Relaxed crystal structures

HfPdAu (P4/nmm), relaxed in r2SCAN:
{"group": "P4/nmm", "origin": 2, "cell": {"a": 3.486, "c": 8.644}, "sites": [["Au", "2c", 0.25, 0.25, 0.088], ["Pd", "2c", 0.25, 0.25, 0.413], ["Hf", "2c", 0.25, 0.25, 0.7392]]}

HfPd5Tl2 (I4/mmm), relaxed in r2SCAN:
{"group": "I4/mmm", "cell": {"a": 4.002, "c": 19.402}, "sites": [["Hf", "2a", 0, 0, 0], ["Pd", "2b", 0, 0, 0.5], ["Pd", "8g", 0, 0.5, 0.0994], ["Tl", "4e", 0, 0, 0.2042]]}

HfPd6SnH (P4mm), no spin, relaxed in r2SCAN:
{"group": "P4mm", "cell": {"a": 4.021, "c": 8.048}, "sites": [["Hf", "1a", 0, 0, 0], ["Pd", "1b", 0.5, 0.5, 1.0062], ["Pd", "1b", 0.5, 0.5, 0.5104], ["Pd", "2c", 0.5, 0, 0.2505], ["Pd", "2c", 0.5, 0, 0.7656], ["Sn", "1a", 0, 0, 0.5155], ["H", "1b", 0.5, 0.5, 0.274]]}

Mg4HfPd4 (I4/mmm), relaxed in r2SCAN:
{"group": "I4/mmm", "cell": {"a": 3.306, "c": 27.915}, "sites": [["Hf", "2a", 0, 0, 0], ["Pd", "4e", 0, 0, 0.4459], ["Mg", "4e", 0, 0, 0.1123], ["Pd", "4e", 0, 0, 0.3339], ["Mg", "4e", 0, 0, 0.2159]]}

HfPd2Zn2 (I4/mmm), relaxed in PBEsol:
{"group": "I4/mmm", "cell": {"a": 3.315, "c": 14.09}, "sites": [["Hf", "2a", 0, 0, 0], ["Pd", "4e", 0, 0, 0.3942], ["Zn", "4e", 0, 0, 0.204]]}

MgHfPd (P4/nmm), relaxed in PBEsol:
{"group": "P4/nmm", "origin": 2, "cell": {"a": 3.273, "c": 10.145}, "sites": [["Mg", "2c", 0.25, 0.25, 0.0972], ["Hf", "2c", 0.25, 0.25, 0.4042], ["Pd", "2c", 0.25, 0.25, 0.7551]]}

Mg4HfPd4Al (Cmmm), relaxed in r2SCAN:
{"group": "Cmmm", "cell": {"a": 4.593, "b": 16.088, "c": 4.58}, "sites": [["Hf", "2a", 0, 0, 0], ["Al", "2c", 0.5, 0, 0.5], ["Pd", "4i", 0, 0.4066, 0], ["Pd", "4j", 0, 0.094, 0.5], ["Mg", "4i", 0, 0.1913, 0], ["Mg", "4j", 0, 0.3159, 0.5]]}

MgHfPd2Cd (C2/m), relaxed in r2SCAN:
{"group": "C2/m", "cell": {"a": 15.826, "b": 3.399, "c": 6.778, "beta": 102.17}, "sites": [["Hf", "4i", -0.0032, 0, 0.2493], ["Pd", "4i", 0.5941, 0, 0.058], ["Pd", "4i", 0.5955, 0, 0.5351], ["Mg", "4i", 0.1937, 0, 0.3423], ["Cd", "4i", 0.1959, 0, 0.8471]]}

MgHfPd2Zn (C2/m), relaxed in r2SCAN:
{"group": "C2/m", "cell": {"a": 15.125, "b": 3.346, "c": 6.735, "beta": 102.85}, "sites": [["Hf", "4i", -0.002, 0, 0.2525], ["Pd", "4i", 0.5997, 0, 0.0475], ["Pd", "4i", 0.6029, 0, 0.5528], ["Mg", "4i", 0.2031, 0, 0.3305], ["Zn", "4i", 0.1976, 0, 0.8677]]}

Mg2HfTiPd4Cd2 (C2/m), relaxed in r2SCAN:
{"group": "C2/m", "cell": {"a": 15.863, "b": 3.378, "c": 6.642, "beta": 102.18}, "sites": [["Hf", "2a", 0, 0, 0], ["Ti", "2c", 0, 0, 0.5], ["Pd", "4i", 0.5914, 0, 0.297], ["Pd", "4i", 0.5941, 0, 0.7994], ["Mg", "4i", 0.1934, 0, 0.1036], ["Cd", "4i", 0.1925, 0, 0.5957]]}

Mg3HfPd4Cd2 (C2/m), relaxed in PBEsol:
{"group": "C2/m", "cell": {"a": 16.127, "b": 3.247, "c": 6.713, "beta": 101.7}, "sites": [["Hf", "2a", 0, 0, 0], ["Mg", "2c", 0, 0, 0.5], ["Pd", "4i", 0.5932, 0, 0.2859], ["Pd", "4i", 0.5999, 0, 0.8159], ["Mg", "4i", 0.1946, 0, 0.1085], ["Cd", "4i", 0.1908, 0, 0.5908]]}
